Relaxed point defects in Sr3Mg4Si4 (Immm)

Each is one defect in a periodic cell, named by the atoms that it adds and removes. Nearby atoms may have rearranged, and its site needn't be the most stable one. Unless it was free, the lattice is the bulk crystal's, which may come from another functional.

One interstitial F atom (FMg24Si24Sr18), relaxed in r2SCAN with the lattice free:
67
Lattice="0 -14.8266 0.0009 -6.957 11.1194 7.6587 -6.957 -11.1194 -7.6587" pbc="T T T"
Sr -6.954 -18.479 -7.65
Sr -6.954 -22.2 -5.848
Sr -6.954 -14.762 -5.788
Mg -9.28 -9.576 -5.061
Mg -4.628 -9.576 -5.061
Mg -9.257 -19.975 -5.035
Mg -4.652 -19.975 -5.035
Mg -9.266 -16.993 -5.017
Mg -4.642 -16.993 -5.017
Mg -9.293 -12.56 -5.046
Mg -4.615 -12.56 -5.046
Si -6.954 -18.489 -4.315
Si -6.954 -11.065 -4.338
Si -9.324 -14.769 -3.376
Si -4.585 -14.769 -3.376
Si -9.282 -7.368 -3.331
Si -4.627 -7.368 -3.331
Mg -6.954 -8.843 -2.629
Mg -6.954 -5.894 -2.618
Mg -6.954 -16.235 -2.481
Mg -6.954 -13.316 -2.488
Sr -9.266 -11.031 -1.836
Sr -4.642 -11.031 -1.836
Sr -9.266 -3.699 -1.814
Sr -4.642 -3.699 -1.814
F -6.954 -14.776 -1.096
Sr -13.911 -14.779 0
Sr -9.204 -14.774 -0.035
Sr -4.705 -14.774 -0.035
Si -11.584 -12.312 -0.017
Si -2.325 -12.312 -0.017
Si -6.954 -12.118 0.009
Si -11.6 -9.818 -0.011
Si -2.308 -9.818 -0.011
Si -6.954 -9.694 0.024
Sr -9.279 -7.366 0.009
Sr -4.629 -7.366 0.009
Si -6.954 -5.036 0.031
Si -11.605 -4.909 0.009
Si -2.304 -4.909 0.009
Si -6.954 -2.606 0.016
Si -11.586 -2.414 0.001
Si -2.322 -2.414 0.001
Sr -9.278 -11.033 1.819
Sr -4.63 -11.033 1.819
Sr -9.275 -3.694 1.827
Sr -4.633 -3.694 1.827
Mg -6.954 -8.834 2.631
Mg -6.954 -5.895 2.639
Mg -6.954 -1.474 2.607
Mg -6.954 1.576 2.599
Si -9.286 -7.375 3.337
Si -4.622 -7.375 3.337
Si -9.256 0.062 3.3
Si -4.653 0.062 3.3
Si -6.954 3.773 4.341
Si -6.954 -3.674 4.351
Mg -9.292 -5.153 5.04
Mg -4.616 -5.153 5.04
Mg -9.282 -2.17 5.019
Mg -4.626 -2.17 5.019
Mg -9.258 2.268 5.024
Mg -4.65 2.268 5.024
Mg -9.265 5.252 5.044
Mg -4.643 5.252 5.044
Sr -6.954 0.039 5.823
Sr -6.954 7.475 5.852
